Relaxed crystal structures

Zr3S4 (C2/m), relaxed in r2SCAN:
{"group": "C2/m", "cell": {"a": 10.319, "b": 10.207, "c": 7.363, "beta": 134.1}, "sites": [["Zr", "4i", 0.2401, 0, 0.2331], ["Zr", "8j", 0.0099, 0.2432, 0.7896], ["S", "4i", 0.0002, 0, 0.7438], ["S", "4i", 0.4929, 0, 0.7391], ["S", "8j", 0.2308, 0.2428, 0.725]]}

MgZr2S4 (Cmmm), relaxed in r2SCAN:
{"group": "Cmmm", "cell": {"a": 7.387, "b": 10.18, "c": 3.68}, "sites": [["Mg", "2a", 0, 0, 0], ["Zr", "4f", 0.25, 0.25, 0.5], ["S", "4h", 0.24, 0, 0.5], ["S", "4i", 0, 0.2575, 0]]}

Zr5S2 (C2/c), relaxed in r2SCAN:
{"group": "C2/c", "cell": {"a": 13.926, "b": 6.188, "c": 6.437, "beta": 97.58}, "sites": [["Zr", "4e", 0, 0.0897, 0.25], ["Zr", "8f", 0.0956, 0.4144, 0.9296], ["Zr", "8f", 0.2155, 0.1172, 0.2802], ["S", "8f", 0.1052, 0.2065, 0.5881]]}
